Relaxed structures from a DFT study of these cases:
- dissolved Ag in Mo (Im-3m)
- Ag on Mo's site in Mo (Im-3m)
- Ag migration by the vacancy mechanism in Mo (Im-3m)

They can include metastable forms and reference structures, such as a clean host or a free molecule. Learned potentials proposed many of the starting structures, and made any amorphous part.

The perfect supercell (Mo108), relaxed in r2SCAN:
108
Lattice="0 -9.4524 -9.4524 9.4524 -9.4524 0 -9.4524 -9.4524 0" pbc="T T T"
Mo -1.581 -23.632 -7.877
Mo 1.57 -23.632 -7.877
Mo -4.732 -20.481 -7.876
Mo -1.581 -20.481 -7.877
Mo 1.57 -20.481 -7.877
Mo 4.721 -20.481 -7.877
Mo -7.883 -17.33 -7.877
Mo -4.732 -17.33 -7.876
Mo -1.582 -17.33 -7.877
Mo 1.569 -17.33 -7.877
Mo 4.72 -17.33 -7.877
Mo 7.871 -17.33 -7.877
Mo -4.732 -14.179 -7.877
Mo -1.581 -14.179 -7.877
Mo 1.57 -14.18 -7.876
Mo 4.72 -14.179 -7.877
Mo -1.581 -11.029 -7.877
Mo 1.57 -11.029 -7.877
Mo -0.006 -22.057 -6.301
Mo 3.145 -22.057 -6.301
Mo -3.156 -18.906 -6.301
Mo -0.006 -18.906 -6.301
Mo 3.145 -18.906 -6.301
Mo 6.296 -18.906 -6.301
Mo -6.307 -15.755 -6.301
Mo -3.157 -15.755 -6.301
Mo -0.006 -15.755 -6.301
Mo 3.145 -15.755 -6.301
Mo 6.296 -15.755 -6.301
Mo 9.447 -15.755 -6.301
Mo -3.157 -12.604 -6.301
Mo -0.006 -12.604 -6.301
Mo 3.145 -12.604 -6.301
Mo 6.296 -12.604 -6.301
Mo -0.006 -9.453 -6.301
Mo 3.145 -9.454 -6.301
Mo -1.581 -20.481 -4.726
Mo 1.569 -20.481 -4.726
Mo -4.732 -17.33 -4.726
Mo -1.581 -17.33 -4.726
Mo 1.569 -17.33 -4.726
Mo 4.72 -17.33 -4.726
Mo -7.883 -14.179 -4.726
Mo -4.732 -14.179 -4.726
Mo -1.581 -14.179 -4.726
Mo 1.57 -14.179 -4.726
Mo 4.72 -14.179 -4.726
Mo 7.871 -14.179 -4.726
Mo -4.732 -11.029 -4.726
Mo -1.581 -11.029 -4.726
Mo 1.57 -11.029 -4.726
Mo 4.72 -11.028 -4.726
Mo -1.581 -7.878 -4.726
Mo 1.569 -7.878 -4.726
Mo -0.006 -18.906 -3.151
Mo 3.145 -18.906 -3.15
Mo -3.157 -15.755 -3.151
Mo -0.006 -15.755 -3.151
Mo 3.145 -15.755 -3.151
Mo 6.296 -15.755 -3.151
Mo -6.307 -12.604 -3.151
Mo -3.156 -12.604 -3.151
Mo -0.006 -12.604 -3.151
Mo 3.145 -12.604 -3.151
Mo 6.296 -12.604 -3.151
Mo 9.447 -12.604 -3.151
Mo -3.157 -9.453 -3.151
Mo -0.006 -9.454 -3.151
Mo 3.145 -9.453 -3.151
Mo 6.296 -9.454 -3.151
Mo -0.006 -6.303 -3.151
Mo 3.145 -6.303 -3.151
Mo -1.581 -17.33 -1.575
Mo 1.569 -17.33 -1.575
Mo -4.732 -14.179 -1.575
Mo -1.581 -14.179 -1.575
Mo 1.57 -14.179 -1.575
Mo 4.721 -14.179 -1.575
Mo -7.883 -11.028 -1.575
Mo -4.732 -11.029 -1.575
Mo -1.581 -11.029 -1.575
Mo 1.569 -11.028 -1.575
Mo 4.72 -11.029 -1.575
Mo 7.871 -11.029 -1.575
Mo -4.732 -7.878 -1.575
Mo -1.581 -7.878 -1.575
Mo 1.569 -7.878 -1.575
Mo 4.72 -7.878 -1.575
Mo -1.581 -4.727 -1.575
Mo 1.57 -4.727 -1.575
Mo -0.006 -15.755 0
Mo 3.145 -15.755 0
Mo -3.157 -12.604 0
Mo -0.006 -12.604 0
Mo 3.145 -12.604 0
Mo 6.296 -12.604 0
Mo -6.307 -9.454 0
Mo -3.157 -9.454 0
Mo -0.006 -9.454 0
Mo 3.145 -9.454 0
Mo 6.296 -9.454 0
Mo 9.447 -9.453 0
Mo -3.156 -6.303 0
Mo -0.006 -6.303 0
Mo 3.145 -6.303 0
Mo 6.296 -6.303 0
Mo -0.006 -3.152 0
Mo 3.145 -3.152 0
